Relaxed surfaces of I2Pd33Mn10Rh (Amm2)

Miller indices refer to the conventional cell with roughly a = 3.9 Å, b = 3.9 Å, c = 94.7 Å. A slab's termination, or an adsorbate's site, needn't be the most stable one. Unless it was free, the lattice is the bulk crystal's, which may come from another functional.

A (001) slab (2 I, 10 Mn, 33 Pd and 1 Rh atoms, net moment 1.2 μB), relaxed in r2SCAN with the first 36 atoms held:
46
Lattice="3.9147 0 0 0 3.9167 0 0 0 58.9741" pbc="T T F"
Mn 0 0 12.99
Pd 1.957 1.958 13.004
Pd 1.957 0 14.927
Pd 0 1.958 14.955
Pd 0 0 16.883
Mn 1.957 1.958 16.894
Pd 1.957 0 18.827
Pd 0 1.958 18.823
Pd 0 0 20.766
Mn 1.957 1.958 20.759
Pd 1.957 0 22.707
Pd 0 1.958 22.708
Mn 0 0 24.667
Pd 1.957 1.958 24.654
Pd 1.957 0 26.607
Pd 0 1.958 26.607
Mn 0 0 28.539
Pd 1.957 1.958 28.559
Pd 1.957 0 30.521
Pd 0 1.958 30.521
Rh 0 0 32.42
Mn 1.957 1.958 32.422
Pd 1.957 0 34.323
Pd 0 1.958 34.323
Pd 0 0 36.278
Mn 1.957 1.958 36.284
Pd 1.957 0 38.227
Pd 0 1.958 38.227
Mn 0 0 40.177
Pd 1.957 1.958 40.171
Pd 1.957 0 42.113
Pd 0 1.958 42.113
Mn 0 0 44.042
Pd 1.957 1.958 44.059
Pd 1.957 0 45.996
Pd 0 1.958 45.997
I 0 1.958 7.165
Pd 0 0 9.068
Pd 1.957 1.958 9.102
Pd 0 1.958 11.036
Pd 1.957 0 11.115
Pd 0 0 47.929
Mn 1.957 1.958 47.943
Pd 1.957 0 49.848
Pd 0 1.958 49.847
I 0 0 51.793

A (001) slab (2 I, 10 Mn, 33 Pd and 1 Rh atoms, net moment 0.2 μB), relaxed in RPBE with the first 40 atoms held:
46
Lattice="3.9147 0 0 0 3.9167 0 0 0 59.4741" pbc="T T F"
Pd 1.957 0 11.149
Pd 0 1.958 11.079
Mn 0 0 13.063
Pd 1.957 1.958 13.069
Pd 1.957 0 15.026
Pd 0 1.958 15.045
Pd 0 0 17.002
Mn 1.957 1.958 17.007
Pd 1.957 0 18.971
Pd 0 1.958 18.969
Pd 0 0 20.937
Mn 1.957 1.958 20.934
Pd 1.957 0 22.904
Pd 0 1.958 22.905
Mn 0 0 24.881
Pd 1.957 1.958 24.876
Pd 1.957 0 26.851
Pd 0 1.958 26.85
Mn 0 0 28.805
Pd 1.957 1.958 28.826
Pd 1.957 0 30.809
Pd 0 1.958 30.809
Rh 0 0 32.729
Mn 1.957 1.958 32.719
Pd 1.957 0 34.633
Pd 0 1.958 34.634
Pd 0 0 36.603
Mn 1.957 1.958 36.615
Pd 1.957 0 38.573
Pd 0 1.958 38.573
Mn 0 0 40.547
Pd 1.957 1.958 40.542
Pd 1.957 0 42.51
Pd 0 1.958 42.51
Mn 0 0 44.469
Pd 1.957 1.958 44.482
Pd 1.957 0 46.444
Pd 0 1.958 46.446
Pd 0 0 48.414
Mn 1.957 1.958 48.409
I 0 1.958 7.05
Pd 0 0 9.027
Pd 1.957 1.958 9.052
Pd 1.957 0 50.397
Pd 0 1.958 50.397
I 0 0 52.407

A (001) slab with H added as an adsorbate (1 H, 4 I, 20 Mn, 66 Pd and 2 Rh atoms, net moment 1.2 μB), relaxed in RPBE with the first 86 atoms held:
93
Lattice="3.9147 3.9167 0 -3.9147 3.9167 0 0 0 59.4741" pbc="T T F"
I 0 0 5.817
I 0 3.917 5.817
Pd 0 1.958 7.827
Pd -1.957 3.917 7.827
Pd 1.957 3.917 7.827
Pd 0 5.875 7.827
Pd 0 0 9.81
Mn -1.957 1.958 9.815
Mn 1.957 1.958 9.815
Pd 0 3.917 9.81
Pd 0 1.958 11.778
Pd -1.957 3.917 11.78
Pd 1.957 3.917 11.78
Pd 0 5.875 11.778
Pd -1.957 1.958 13.743
Pd 1.957 1.958 13.743
Mn 0 0 13.755
Mn 0 3.917 13.755
Pd 0 1.958 15.714
Pd -1.957 3.917 15.714
Pd 1.957 3.917 15.714
Pd 0 5.875 15.714
Mn 0 0 17.678
Pd -1.957 1.958 17.683
Pd 1.957 1.958 17.683
Mn 0 3.917 17.678
Pd 0 1.958 19.651
Pd -1.957 3.917 19.651
Pd 1.957 3.917 19.651
Pd 0 5.875 19.651
Pd 0 0 21.621
Mn -1.957 1.958 21.609
Mn 1.957 1.958 21.609
Pd 0 3.917 21.621
Pd 0 1.958 23.591
Pd -1.957 3.917 23.591
Pd 1.957 3.917 23.591
Pd 0 5.875 23.591
Rh 0 0 25.495
Mn -1.957 1.958 25.506
Mn 1.957 1.958 25.506
Rh 0 3.917 25.495
Pd 0 1.958 27.415
Pd -1.957 3.917 27.415
Pd 1.957 3.917 27.415
Pd 0 5.875 27.415
Mn 0 0 29.419
Pd -1.957 1.958 29.398
Pd 1.957 1.958 29.398
Mn 0 3.917 29.419
Pd 0 1.958 31.374
Pd -1.957 3.917 31.373
Pd 1.957 3.917 31.373
Pd 0 5.875 31.374
Mn 0 0 33.343
Pd -1.957 1.958 33.348
Pd 1.957 1.958 33.348
Mn 0 3.917 33.343
Pd 0 1.958 35.319
Pd -1.957 3.917 35.32
Pd 1.957 3.917 35.32
Pd 0 5.875 35.319
Pd 0 0 37.287
Mn -1.957 1.958 37.29
Mn 1.957 1.958 37.29
Pd 0 3.917 37.287
Pd 0 1.958 39.256
Pd -1.957 3.917 39.253
Pd 1.957 3.917 39.253
Pd 0 5.875 39.256
Pd 0 0 41.222
Mn -1.957 1.958 41.217
Mn 1.957 1.958 41.217
Pd 0 3.917 41.222
Pd 0 1.958 43.179
Pd -1.957 3.917 43.198
Pd 1.957 3.917 43.198
Pd 0 5.875 43.179
Mn 0 0 45.162
Pd -1.957 1.958 45.155
Pd 1.957 1.958 45.155
Mn 0 3.917 45.162
Pd 0 1.958 47.145
Pd -1.957 3.917 47.076
Pd 1.957 3.917 47.076
Pd 0 5.875 47.145
H 1.957 3.917 49.039
Pd -1.957 1.977 49.202
Pd 0.007 3.917 49.225
Pd 3.908 3.917 49.225
Pd -1.957 5.857 49.202
I 0 1.958 51.246
I 0 5.875 51.246

A (001) slab with H added as an adsorbate (1 H, 4 I, 20 Mn, 66 Pd and 2 Rh atoms, net moment 0.9 μB), relaxed in RPBE with the first 86 atoms held:
93
Lattice="3.9147 3.9167 0 -3.9147 3.9167 0 0 0 59.4741" pbc="T T F"
I 0 1.958 5.8
I 0 5.875 5.8
Pd 0 0 7.777
Pd -1.957 1.958 7.802
Pd 1.957 1.958 7.802
Pd 0 3.917 7.777
Pd 0 1.958 9.829
Pd 0 5.875 9.829
Pd -1.957 3.917 9.899
Pd 1.957 3.917 9.899
Mn 0 0 11.813
Pd -1.957 1.958 11.819
Pd 1.957 1.958 11.819
Mn 0 3.917 11.813
Pd 0 1.958 13.795
Pd -1.957 3.917 13.776
Pd 1.957 3.917 13.776
Pd 0 5.875 13.795
Pd 0 0 15.752
Mn -1.957 1.958 15.757
Mn 1.957 1.958 15.757
Pd 0 3.917 15.752
Pd 0 1.958 17.719
Pd -1.957 3.917 17.721
Pd 1.957 3.917 17.721
Pd 0 5.875 17.719
Pd 0 0 19.687
Mn -1.957 1.958 19.684
Mn 1.957 1.958 19.684
Pd 0 3.917 19.687
Pd 0 1.958 21.655
Pd -1.957 3.917 21.654
Pd 1.957 3.917 21.654
Pd 0 5.875 21.655
Mn 0 0 23.631
Pd -1.957 1.958 23.626
Pd 1.957 1.958 23.626
Mn 0 3.917 23.631
Pd 0 1.958 25.6
Pd -1.957 3.917 25.601
Pd 1.957 3.917 25.601
Pd 0 5.875 25.6
Mn 0 0 27.555
Pd -1.957 1.958 27.576
Pd 1.957 1.958 27.576
Mn 0 3.917 27.555
Pd 0 1.958 29.559
Pd -1.957 3.917 29.559
Pd 1.957 3.917 29.559
Pd 0 5.875 29.559
Rh 0 0 31.479
Mn -1.957 1.958 31.469
Mn 1.957 1.958 31.469
Rh 0 3.917 31.479
Pd 0 1.958 33.384
Pd -1.957 3.917 33.383
Pd 1.957 3.917 33.383
Pd 0 5.875 33.384
Pd 0 0 35.353
Mn -1.957 1.958 35.365
Mn 1.957 1.958 35.365
Pd 0 3.917 35.353
Pd 0 1.958 37.323
Pd -1.957 3.917 37.323
Pd 1.957 3.917 37.323
Pd 0 5.875 37.323
Mn 0 0 39.297
Pd -1.957 1.958 39.292
Pd 1.957 1.958 39.292
Mn 0 3.917 39.297
Pd 0 1.958 41.26
Pd -1.957 3.917 41.26
Pd 1.957 3.917 41.26
Pd 0 5.875 41.26
Mn 0 0 43.219
Pd -1.957 1.958 43.232
Pd 1.957 1.958 43.232
Mn 0 3.917 43.219
Pd 0 1.958 45.196
Pd -1.957 3.917 45.194
Pd 1.957 3.917 45.194
Pd 0 5.875 45.196
Pd 0 0 47.164
Mn -1.957 1.958 47.159
Mn 1.957 1.958 47.159
Pd 0 3.917 47.164
H -1.957 1.958 49.201
Pd 0.011 1.958 49.184
Pd -1.957 3.915 49.184
Pd 1.957 3.918 49.184
Pd -0.011 5.875 49.184
I 0 0 51.231
I 0 3.917 51.231
